Crystal record: CaAu4As2 (R-3m)

CaAu4As2 was built from SrAu4Sb2 (R-3m; itself a constructed crystal) by replacing Sr by Ca, then replacing Sb by As.

r2SCAN: meta-GGA DFT (VASP), gave the structure
PBEsol: plane-wave DFT (VASP), relaxed for itself
PET-MAD-S 1.6: machine-learned potential, relaxed for itself
SOGGA: plane-wave DFT (VASP), relaxed for itself

Computing times, on virtual CPUs of a shared AMD EPYC server
Method | k-points | One run
r2SCAN (VASP) | 9×9×9 | 5.2 min on 2 CPUs
PBEsol (VASP) | 9×9×9 | 3.5 min on 1 CPU
SOGGA (VASP) | 9×9×9 | 3.5 min on 1 CPU
HSE06 (VASP) | 8×8×8 | 68 min on 16 CPUs
PET-MAD-S 1.6 | n/a | under 1 s on 1 CPU
One run is the wall time to compute the 7-atom cell from scratch, at fixed geometry with those k-points, plus any analysis of its bands, orbitals and charges, which differs between methods. HSE06 (VASP) takes its exact exchange from every second k-point along each axis.

A machine-learned potential finds that this structure, once disturbed, distorts and gains at least 39 meV per atom. SOGGA is a GGA for solids, which keeps the gradient expansion to second order. The density of states is a broadened average over interpolated bands, and can be 20% or more from the value at the Fermi level itself.

data_CaAu4As2
_symmetry_space_group_name_H-M 'R-3m'
_symmetry_Int_Tables_number 166
_cell_length_a 4.526
_cell_length_b 4.526
_cell_length_c 23.786
_cell_angle_alpha 90
_cell_angle_beta 90
_cell_angle_gamma 120
loop_
_atom_site_label
_atom_site_fract_x
_atom_site_fract_y
_atom_site_fract_z
Ca1 0 0 0
As1 0 0 0.2593
Au1 0 0 0.149
Au2 0 0 0.4167

Property | r2SCAN | PBEsol | PET-MAD-S 1.6 | SOGGA
Formation energy (eV/atom) | −0.318 | −0.290 | −0.311 | −0.279
Volume per atom (Å³) | 20.10 | 19.24 | 20.07 | 18.89
Bulk modulus (GPa) | n/a | n/a | 76 | n/a
Density of states at E_F (states/eV per atom) | 0.15 | 0.18 | n/a | 0.18

It has no band gap in r2SCAN. It has none in HSE06 either.

At 0 K, PET-MAD-S 1.6 finds it unstable, with imaginary vibration at the zone centre (down to 36i cm⁻¹).